Relaxed structures from a DFT study of C on Si's site near the interface of nitrided SiO2 on 4H-SiC(11-20)

They can include metastable forms and reference structures, such as a clean host or a free molecule. Learned potentials proposed many of the starting structures, and made any amorphous part.

A periodic cell (C69H4N12O60Si106, charge +2), relaxed in r2SCAN:
251
Lattice="10.6618 0 0 0 10.0772 0 0.2082 1.0451 27.3764" pbc="T T T"
C 2.716 2.089 0.543
C 0.638 8.111 0.477
Si 2.63 0.12 0.577
Si 0.969 2.887 0.606
Si 10.073 5.475 0.631
Si 8.017 0.42 0.697
Si 6.279 2.857 0.75
Si 6.244 7.821 0.698
C 6.307 9.695 0.684
N 0.947 4.67 0.829
Si 4.615 5.268 0.76
N 0.927 9.407 0.839
N 7.87 2.169 0.877
N 6.241 4.609 0.874
N 4.662 7.03 0.891
N 10.243 7.339 0.918
C 0.067 2.11 2.091
Si 8.94 2.801 2.13
C 9.003 4.726 2.067
C 7.266 7.185 2.129
C 3.605 9.649 2.103
Si 0.041 0.216 2.182
Si 5.385 0.27 2.176
C 5.365 2.144 2.22
Si 3.599 2.718 2.187
C 3.625 4.614 2.209
Si 1.867 5.217 2.225
Si 7.207 5.296 2.165
Si 3.703 7.759 2.183
Si 9.026 7.869 2.202
C 8.945 9.733 2.154
C 2.021 7.061 2.46
Si 2.73 0.216 3.708
Si 8.065 0.278 3.73
C 2.71 2.107 3.713
C 8.087 2.179 3.718
Si 0.934 2.728 3.713
Si 6.289 2.774 3.743
C 0.949 4.617 3.744
C 6.323 4.667 3.731
Si 9.847 5.281 3.714
C 9.854 7.188 3.739
Si 6.342 7.811 3.718
C 0.946 9.689 3.719
C 6.288 9.699 3.708
Si 4.527 5.255 3.753
C 4.553 7.163 3.764
Si 0.956 7.812 3.774
C 3.623 9.68 5.249
Si 0.061 0.245 5.282
Si 5.404 0.242 5.265
C 0.061 2.13 5.261
C 5.4 2.136 5.268
Si 3.619 2.744 5.269
Si 8.952 2.769 5.277
C 3.627 4.634 5.276
C 8.96 4.658 5.255
Si 1.848 5.25 5.283
Si 7.182 5.282 5.28
C 1.869 7.154 5.29
C 7.187 7.178 5.266
Si 3.644 7.795 5.289
Si 8.956 7.809 5.283
C 8.947 9.696 5.259
C 2.73 2.129 6.807
C 8.062 2.14 6.811
Si 0.953 2.752 6.814
Si 6.284 2.761 6.816
C 0.956 4.641 6.815
C 6.29 4.65 6.811
Si 4.512 5.271 6.823
Si 9.845 5.278 6.812
C 4.518 7.17 6.821
C 9.844 7.175 6.809
Si 0.947 7.805 6.83
Si 6.292 7.802 6.811
C 0.954 9.685 6.811
C 6.285 9.689 6.799
Si 2.733 10.315 6.811
Si 8.062 10.325 6.815
C 0.064 2.131 8.348
C 5.393 2.136 8.343
C 8.951 4.647 8.346
C 1.85 7.167 8.341
C 7.181 7.174 8.338
C 3.619 9.687 8.348
C 8.952 9.687 8.347
Si 5.398 10.321 8.346
Si 3.616 2.756 8.363
Si 8.947 2.758 8.362
C 3.619 4.645 8.352
Si 1.842 5.269 8.358
Si 7.175 5.279 8.356
Si 3.627 7.801 8.364
Si 8.951 7.801 8.355
Si 0.065 10.319 8.37
C 2.723 2.133 9.904
C 8.054 2.135 9.899
Si 0.942 2.75 9.903
Si 6.275 2.762 9.889
C 0.949 4.64 9.89
C 6.284 4.65 9.889
Si 4.507 5.277 9.896
Si 9.832 5.271 9.897
C 4.518 7.175 9.896
C 9.847 7.168 9.878
Si 0.957 7.799 9.895
Si 6.296 7.801 9.884
C 0.955 9.684 9.912
C 6.287 9.687 9.872
Si 2.734 10.316 9.907
Si 8.064 10.319 9.897
C 5.392 2.146 11.416
C 10.714 2.127 11.436
C 8.934 4.638 11.439
C 3.628 4.654 11.429
Si 1.84 5.261 11.43
Si 7.157 5.282 11.438
C 1.859 7.169 11.403
C 7.186 7.178 11.408
Si 8.971 7.799 11.427
C 3.619 9.694 11.45
C 8.95 9.689 11.432
Si 5.409 10.323 11.413
Si 8.927 2.743 11.462
Si 3.601 2.762 11.458
Si 3.642 7.799 11.451
Si 10.726 10.309 11.478
C 9.895 7.167 12.949
C 6.302 9.69 12.948
C 2.676 2.143 13.034
C 8.029 2.124 13.035
Si 0.898 2.717 13.015
Si 6.257 2.768 12.983
C 0.938 4.622 12.974
C 6.273 4.658 13.014
Si 4.487 5.286 13
Si 9.847 5.277 12.962
C 4.56 7.169 13.009
Si 1 7.791 12.977
Si 6.328 7.797 12.978
Si 2.715 10.337 13.007
Si 8.078 10.298 13.012
C 0.958 9.675 13.074
N 2.025 7.101 14.223
N 10.582 1.999 14.323
N 5.23 2.138 14.255
N 3.497 4.623 14.306
N 7.332 7.133 14.269
N 9.021 9.574 14.339
Si 1.887 5.365 14.417
Si 8.941 7.814 14.445
Si 5.358 10.452 14.38
Si 8.998 2.762 14.543
Si 3.649 2.87 14.478
C 9.003 4.665 14.546
Si 7.242 5.372 14.477
Si 3.6 7.821 14.485
C 3.658 9.685 14.48
Si 10.61 10.326 14.58
H 3.152 10.039 15.389
O 6.357 10.097 15.585
O 0.92 5.157 15.729
O 9.655 7.11 15.744
H 8.412 2.258 15.803
O 6.459 4.926 15.816
Si 9.979 5.497 15.928
O 4.185 7.309 15.904
O 3.133 2.518 15.995
O 0.445 9.878 16.088
O 4.143 4.669 17.12
Si 5.726 5.036 17.241
Si 6.383 10.008 17.175
Si 3.314 3.315 17.421
O 9.511 5.057 17.411
Si 4.625 7.584 17.438
O 5.121 9.111 17.624
O 7.766 9.341 17.609
Si 0.522 9.968 17.732
O 6.385 1.41 17.77
O 5.825 6.553 17.776
O 0.363 1.448 18.099
O 1.875 3.576 18.081
O 6.385 3.984 18.267
O 1.945 9.445 18.299
O 4.19 2.493 18.516
O 3.395 7.325 18.451
O 10.067 9.15 18.592
Si 5.799 2.549 18.726
Si 0.906 2.66 19.001
Si 9.828 5.016 18.999
Si 8.513 9.285 19.035
O 0.39 6.038 19.319
O 10.282 3.53 19.441
Si 2.727 8.486 19.354
O 7.872 8.02 19.808
O 8.575 5.482 19.93
O 8.24 10.58 19.986
O 3.944 9.249 20.098
O 6.254 2.288 20.239
O 1.756 2.133 20.27
O 1.762 7.885 20.511
Si 0.63 6.769 20.746
Si 8.4 6.862 20.786
Si 7.164 1.184 20.995
O 9.873 7.376 21.262
Si 4.532 9.762 21.504
O 6.123 10.111 21.515
Si 2.328 1.808 21.724
O 3.74 1.053 21.807
O 1.015 5.679 21.896
O 7.418 6.665 22.059
O 7.983 1.974 22.163
O 1.198 0.894 22.469
O 2.59 3.142 22.614
O 4.19 8.626 22.621
O 9.62 4.127 22.659
Si 8.254 3.306 23.049
O 6.937 4.257 22.964
Si 10.811 5.14 23.153
Si 6.793 5.834 23.312
O 5.255 6.336 23.613
Si 4.802 7.882 23.908
O 10.188 6.378 23.968
Si 0.944 10.835 24.047
Si 2.273 3.361 24.177
O 6.198 8.609 24.203
O 1.147 4.499 24.254
O 10.041 10.808 24.354
O 8.496 2.853 24.605
O 1.671 9.52 24.643
O 7.673 6.032 24.683
O 1.641 2.008 24.817
O 8.832 8.334 24.895
O 7.492 10.576 25.048
O 3.566 3.726 25.073
Si 9.083 6.744 25.051
Si 8.831 1.388 25.173
O 3.783 8.128 25.201
Si 7.384 8.982 25.185
Si 2.696 9.157 25.81
Si 4.046 3.97 26.583
O 9.59 6.355 26.56
O 3.339 10.446 26.599
H 0.412 3.675 26.75
O 7.03 8.395 26.653
O 9.183 1.312 26.761
O 5.6 3.466 26.808
O 4.113 5.596 26.846
O 1.657 8.519 27.008
H 5.981 11.076 27.162

A periodic cell (C69H4N12O60Si106, charge +1, net moment 1 μB), relaxed in HSE06:
251
Lattice="10.6618 0 0 0 10.0772 0 0.2082 1.0451 27.3764" pbc="T T T"
C 0.616 8.113 0.479
Si 2.621 0.106 0.606
C 2.712 2.082 0.567
Si 0.966 2.884 0.632
Si 10.071 5.476 0.646
Si 8.009 0.418 0.724
Si 6.241 7.813 0.726
C 6.305 9.689 0.706
Si 6.273 2.851 0.78
N 0.938 4.66 0.839
Si 4.617 5.262 0.786
N 7.864 2.163 0.902
N 6.242 4.6 0.894
N 4.667 7.02 0.905
N 10.232 7.341 0.918
N 0.917 9.397 0.852
C 0.064 2.102 2.108
Si 8.94 2.796 2.15
C 9.003 4.723 2.077
C 7.269 7.179 2.146
C 3.605 9.635 2.117
Si 0.043 0.206 2.203
Si 5.38 0.26 2.197
C 5.362 2.135 2.241
Si 3.598 2.714 2.207
C 3.621 4.606 2.222
Si 1.866 5.224 2.229
Si 7.207 5.29 2.183
Si 3.703 7.735 2.211
Si 9.028 7.861 2.22
C 8.946 9.727 2.167
C 2.012 7.052 2.421
Si 2.73 0.208 3.717
Si 8.066 0.272 3.743
C 2.709 2.1 3.725
C 8.088 2.174 3.73
Si 0.935 2.728 3.725
C 0.953 4.614 3.748
C 6.324 4.662 3.742
Si 9.853 5.281 3.721
C 9.864 7.184 3.744
Si 6.342 7.8 3.739
C 0.95 9.677 3.728
C 6.291 9.692 3.722
Si 6.29 2.77 3.757
Si 4.53 5.26 3.761
C 4.567 7.165 3.767
Si 0.98 7.789 3.778
Si 0.068 0.236 5.287
Si 5.405 0.237 5.273
C 0.063 2.123 5.267
C 5.401 2.132 5.276
Si 3.619 2.743 5.275
Si 8.957 2.765 5.285
C 3.629 4.634 5.28
C 8.964 4.653 5.259
Si 1.85 5.259 5.286
Si 7.189 5.28 5.287
C 1.867 7.16 5.299
C 7.203 7.175 5.273
Si 3.647 7.786 5.292
Si 8.969 7.8 5.29
C 3.627 9.675 5.255
C 8.954 9.69 5.265
C 2.732 2.126 6.809
C 8.063 2.135 6.813
Si 0.957 2.75 6.814
Si 6.286 2.758 6.819
C 0.961 4.638 6.814
C 6.294 4.646 6.814
Si 4.517 5.271 6.824
Si 9.851 5.277 6.812
C 4.525 7.167 6.822
C 9.857 7.171 6.811
Si 0.969 7.791 6.83
Si 6.299 7.795 6.813
C 0.961 9.679 6.815
C 6.291 9.684 6.802
Si 2.736 10.31 6.811
Si 8.066 10.319 6.817
C 0.065 2.127 8.345
C 5.394 2.132 8.341
C 3.623 4.642 8.35
C 8.955 4.643 8.343
C 1.858 7.166 8.348
C 7.189 7.17 8.336
C 3.624 9.682 8.346
C 8.958 9.682 8.345
Si 5.401 10.316 8.344
Si 3.619 2.753 8.359
Si 8.952 2.754 8.36
Si 1.847 5.271 8.356
Si 7.181 5.277 8.354
Si 3.632 7.792 8.361
Si 8.962 7.793 8.351
Si 0.071 10.312 8.367
C 2.724 2.128 9.897
C 8.056 2.13 9.892
Si 0.945 2.747 9.894
Si 6.279 2.758 9.881
C 0.952 4.636 9.883
C 6.287 4.646 9.883
Si 4.513 5.275 9.888
Si 9.838 5.269 9.89
C 4.526 7.172 9.892
C 9.855 7.164 9.874
Si 0.97 7.789 9.885
Si 6.301 7.795 9.876
C 0.961 9.678 9.909
C 6.292 9.683 9.867
Si 2.736 10.31 9.899
Si 8.069 10.314 9.89
C 5.393 2.142 11.405
C 10.714 2.121 11.422
Si 8.931 2.74 11.449
Si 3.604 2.758 11.445
C 8.934 4.634 11.428
C 3.63 4.65 11.418
Si 1.845 5.261 11.418
Si 7.162 5.28 11.428
C 1.864 7.168 11.398
C 7.192 7.176 11.398
Si 3.644 7.792 11.439
Si 8.978 7.793 11.411
C 3.624 9.689 11.438
C 8.953 9.685 11.424
Si 5.411 10.318 11.403
Si 10.729 10.302 11.467
Si 9.852 5.277 12.942
C 9.902 7.164 12.934
C 6.307 9.687 12.938
C 2.675 2.138 13.018
C 8.029 2.121 13.02
Si 0.898 2.712 12.993
Si 6.259 2.764 12.964
C 0.938 4.617 12.956
C 6.274 4.654 13.002
Si 4.489 5.283 12.981
C 4.566 7.166 12.999
Si 1.008 7.782 12.954
Si 6.332 7.791 12.958
Si 2.716 10.331 12.986
Si 8.084 10.293 12.994
C 0.961 9.671 13.064
N 5.227 2.134 14.232
N 2.026 7.097 14.211
N 7.338 7.13 14.247
N 10.581 1.995 14.299
N 3.495 4.619 14.286
N 9.022 9.571 14.325
Si 1.887 5.366 14.389
Si 8.947 7.81 14.41
Si 5.355 10.45 14.356
Si 9.002 2.761 14.515
Si 3.648 2.869 14.451
C 9.005 4.664 14.527
Si 7.248 5.375 14.453
Si 3.596 7.817 14.461
C 3.658 9.681 14.458
Si 10.606 10.323 14.556
H 3.148 10.039 15.362
O 6.336 10.107 15.581
O 0.919 5.156 15.704
O 9.652 7.11 15.718
H 8.423 2.263 15.78
O 6.47 4.942 15.802
Si 9.983 5.503 15.897
O 4.168 7.322 15.895
O 3.142 2.525 15.976
O 0.435 9.901 16.082
O 4.147 4.675 17.099
Si 5.726 5.047 17.215
Si 6.362 10.014 17.165
Si 3.319 3.323 17.393
O 9.529 5.081 17.392
Si 4.611 7.59 17.422
O 5.104 9.116 17.62
O 7.735 9.344 17.619
Si 0.514 9.977 17.719
O 6.376 1.412 17.767
O 5.811 6.56 17.761
O 0.391 1.452 18.113
O 1.887 3.581 18.068
O 6.382 3.994 18.244
O 1.921 9.425 18.301
O 4.191 2.508 18.495
O 3.394 7.328 18.45
O 10.044 9.183 18.578
Si 5.796 2.564 18.706
Si 0.919 2.678 18.996
Si 9.835 5.031 18.975
Si 8.496 9.303 19.031
O 0.398 6.038 19.325
O 10.284 3.543 19.412
Si 2.717 8.481 19.351
O 7.878 8.036 19.817
O 8.583 5.499 19.905
O 8.22 10.593 19.986
O 3.924 9.25 20.102
O 6.248 2.313 20.221
O 1.754 2.186 20.288
O 1.763 7.874 20.515
Si 0.629 6.764 20.751
Si 8.403 6.866 20.776
Si 7.146 1.209 20.985
O 9.873 7.372 21.261
Si 4.515 9.773 21.502
O 6.098 10.144 21.503
Si 2.317 1.836 21.737
O 3.71 1.052 21.806
O 1.003 5.68 21.907
O 7.419 6.658 22.044
O 7.966 1.997 22.151
O 1.172 0.94 22.476
O 2.614 3.153 22.638
O 4.198 8.638 22.623
O 9.611 4.136 22.681
O 6.931 4.27 22.972
Si 8.242 3.313 23.057
Si 10.804 5.147 23.169
Si 6.793 5.848 23.309
O 5.257 6.356 23.604
Si 4.794 7.897 23.918
O 10.187 6.383 23.985
Si 0.937 10.858 24.056
Si 2.281 3.375 24.197
O 6.186 8.617 24.23
O 1.15 4.508 24.255
O 10.039 10.821 24.378
O 8.477 2.845 24.602
O 1.679 9.545 24.626
O 7.675 6.043 24.675
O 1.634 2.026 24.822
O 8.821 8.335 24.904
O 3.561 3.733 25.104
Si 9.081 6.75 25.068
O 7.488 10.573 25.053
Si 8.818 1.39 25.191
O 3.758 8.139 25.192
Si 7.377 8.983 25.21
Si 2.675 9.168 25.816
Si 4.043 3.967 26.62
O 9.586 6.358 26.57
O 3.318 10.444 26.613
O 7.033 8.403 26.674
O 9.16 1.323 26.773
O 5.595 3.46 26.836
H 0.421 3.657 26.771
O 4.118 5.59 26.868
O 1.613 8.538 26.986
H 5.977 11.07 27.187

A periodic cell (C69H4N12O60Si106), relaxed in HSE06:
251
Lattice="10.6618 0 0 0 10.0772 0 0.2082 1.0451 27.3764" pbc="T T T"
Si 2.609 0.092 0.644
C 2.713 2.09 0.579
Si 0.963 2.876 0.633
Si 8.03 0.41 0.732
Si 10.06 5.486 0.666
Si 6.24 7.82 0.728
C 6.318 9.694 0.713
Si 6.275 2.853 0.782
N 0.919 4.637 0.828
Si 4.614 5.278 0.782
N 7.862 2.158 0.912
N 6.234 4.603 0.896
N 4.666 7.033 0.907
C 1.006 7.833 0.93
N 1.017 9.383 0.932
N 10.265 7.235 0.98
C 0.067 2.096 2.111
C 8.989 4.702 2.092
C 1.828 7.224 2.136
C 7.275 7.176 2.14
C 3.64 9.656 2.143
Si 0.094 0.18 2.176
Si 5.39 0.27 2.203
C 5.355 2.153 2.245
Si 3.585 2.741 2.202
Si 8.943 2.79 2.155
C 3.593 4.652 2.218
Si 1.831 5.297 2.172
Si 7.207 5.29 2.181
Si 3.657 7.759 2.184
Si 9.071 7.826 2.183
C 8.975 9.712 2.163
Si 2.735 0.218 3.717
Si 8.086 0.262 3.731
C 2.709 2.117 3.728
C 8.085 2.168 3.735
Si 0.936 2.749 3.705
C 0.957 4.653 3.725
C 6.311 4.67 3.743
Si 9.845 5.296 3.714
C 4.529 7.176 3.744
Si 6.329 7.803 3.716
C 6.305 9.697 3.725
Si 6.291 2.777 3.753
Si 4.517 5.276 3.751
C 9.855 7.195 3.767
Si 0.972 7.806 3.751
C 0.955 9.691 3.758
Si 0.073 0.249 5.284
Si 5.412 0.243 5.266
C 0.065 2.142 5.263
C 5.4 2.139 5.278
Si 3.618 2.753 5.268
Si 8.955 2.771 5.278
C 3.626 4.642 5.279
C 8.959 4.66 5.26
Si 1.848 5.272 5.268
Si 7.184 5.289 5.279
C 1.868 7.169 5.267
C 7.19 7.183 5.267
Si 3.643 7.799 5.279
Si 8.964 7.809 5.285
C 3.633 9.688 5.263
C 8.959 9.699 5.274
C 2.732 2.135 6.811
C 8.063 2.143 6.816
Si 0.956 2.761 6.804
Si 6.286 2.765 6.813
C 0.959 4.65 6.807
C 6.292 4.654 6.814
Si 4.514 5.279 6.814
Si 9.847 5.285 6.804
C 4.522 7.175 6.817
C 9.854 7.179 6.814
Si 0.969 7.799 6.805
Si 6.296 7.803 6.803
C 0.963 9.689 6.821
C 6.293 9.691 6.805
Si 2.738 10.319 6.807
Si 8.069 10.326 6.811
C 0.066 2.135 8.343
C 5.394 2.139 8.342
C 3.622 4.65 8.348
C 8.955 4.65 8.343
Si 1.846 5.28 8.344
Si 7.18 5.284 8.347
C 1.856 7.174 8.336
C 7.188 7.177 8.334
Si 8.963 7.8 8.345
C 3.625 9.69 8.348
C 8.959 9.69 8.348
Si 5.402 10.323 8.339
Si 3.619 2.76 8.353
Si 8.952 2.761 8.354
Si 3.631 7.8 8.351
Si 0.074 10.319 8.362
C 2.725 2.135 9.898
C 8.056 2.137 9.893
Si 0.945 2.754 9.887
Si 6.279 2.764 9.876
C 0.952 4.643 9.879
C 6.287 4.653 9.883
Si 4.512 5.282 9.881
Si 9.838 5.275 9.884
C 4.525 7.178 9.888
C 9.855 7.171 9.874
Si 0.971 7.795 9.873
Si 6.301 7.801 9.869
C 0.962 9.685 9.91
C 6.293 9.69 9.867
Si 2.737 10.316 9.895
Si 8.07 10.32 9.885
C 5.393 2.147 11.406
C 10.714 2.127 11.421
Si 8.931 2.745 11.445
Si 3.604 2.764 11.44
C 8.935 4.64 11.428
C 3.63 4.656 11.416
Si 1.845 5.266 11.411
Si 7.162 5.285 11.422
C 1.864 7.173 11.393
C 7.192 7.181 11.396
Si 3.645 7.798 11.432
Si 8.979 7.798 11.407
C 3.625 9.695 11.438
C 8.954 9.691 11.425
Si 5.412 10.323 11.398
Si 10.73 10.307 11.462
Si 9.852 5.282 12.939
C 9.903 7.168 12.933
Si 1.009 7.786 12.948
C 6.308 9.691 12.937
C 2.675 2.142 13.019
C 8.029 2.125 13.02
Si 0.898 2.716 12.989
Si 6.258 2.767 12.962
C 0.938 4.621 12.954
C 6.274 4.658 13
Si 4.489 5.287 12.977
C 4.567 7.17 12.996
Si 6.333 7.794 12.953
Si 2.717 10.335 12.983
Si 8.086 10.297 12.992
C 0.962 9.675 13.063
N 5.228 2.137 14.236
N 2.026 7.101 14.208
N 7.338 7.133 14.247
N 10.583 1.999 14.3
N 3.496 4.623 14.286
N 9.023 9.575 14.327
Si 1.888 5.369 14.385
Si 8.949 7.813 14.408
Si 5.356 10.452 14.353
Si 9.003 2.764 14.513
Si 3.647 2.872 14.45
C 9.005 4.667 14.528
Si 7.248 5.379 14.45
Si 3.596 7.819 14.456
C 3.659 9.684 14.457
Si 10.609 10.326 14.555
H 3.149 10.041 15.361
O 6.336 10.102 15.579
O 0.922 5.159 15.703
O 9.653 7.111 15.718
H 8.426 2.268 15.78
O 6.464 4.944 15.798
Si 9.986 5.504 15.897
O 4.167 7.323 15.892
O 3.135 2.529 15.977
O 0.44 9.903 16.082
O 4.142 4.669 17.107
Si 5.722 5.043 17.212
Si 6.366 10.008 17.161
Si 3.317 3.313 17.402
O 9.54 5.08 17.394
Si 4.608 7.589 17.42
O 5.104 9.113 17.617
O 7.735 9.333 17.617
Si 0.519 9.97 17.72
O 6.387 1.409 17.757
O 5.807 6.556 17.758
O 0.394 1.441 18.122
O 1.896 3.559 18.102
O 6.383 3.989 18.235
O 1.924 9.416 18.305
O 3.391 7.322 18.445
O 4.2 2.492 18.49
O 10.046 9.169 18.569
Si 5.805 2.556 18.701
Si 0.917 2.657 19.025
Si 9.842 5.023 18.98
Si 8.499 9.293 19.03
O 0.409 6.02 19.337
O 10.279 3.53 19.412
Si 2.72 8.47 19.358
O 7.883 8.027 19.815
O 8.585 5.496 19.898
O 8.231 10.589 19.977
O 3.933 9.23 20.103
O 6.262 2.307 20.212
O 1.716 2.149 20.331
O 1.766 7.861 20.516
Si 0.634 6.75 20.766
Si 8.404 6.858 20.781
Si 7.157 1.203 20.983
O 9.876 7.366 21.256
Si 4.528 9.763 21.503
O 6.114 10.131 21.483
O 3.742 1.061 21.769
Si 2.32 1.797 21.773
O 1.004 5.672 21.923
O 7.418 6.647 22.039
O 7.971 1.998 22.14
O 1.24 10.93 22.536
O 4.209 8.643 22.627
O 2.608 3.122 22.659
O 9.608 4.135 22.668
O 6.931 4.267 22.967
Si 8.242 3.312 23.058
Si 10.8 5.133 23.187
Si 6.791 5.847 23.317
O 5.258 6.361 23.601
Si 4.805 7.908 23.936
O 10.182 6.367 23.999
Si 0.971 10.801 24.126
Si 2.28 3.349 24.224
O 6.221 8.609 24.195
O 1.138 4.473 24.261
O 10.055 10.823 24.37
O 8.484 2.837 24.593
O 7.676 6.034 24.674
O 1.671 9.499 24.743
O 1.656 1.999 24.852
O 8.827 8.319 24.916
O 7.506 10.567 25.037
O 3.561 3.736 25.112
Si 9.082 6.735 25.098
Si 8.836 1.383 25.192
O 3.8 8.156 25.207
Si 7.387 8.979 25.207
Si 2.693 9.122 25.935
Si 4.039 3.964 26.636
O 9.556 6.314 26.589
O 7.007 8.411 26.662
O 3.357 10.447 26.65
O 9.163 1.339 26.769
O 5.596 3.461 26.838
H 0.426 3.627 26.773
O 4.122 5.59 26.87
O 1.807 8.406 27.115
H 5.987 11.079 27.197
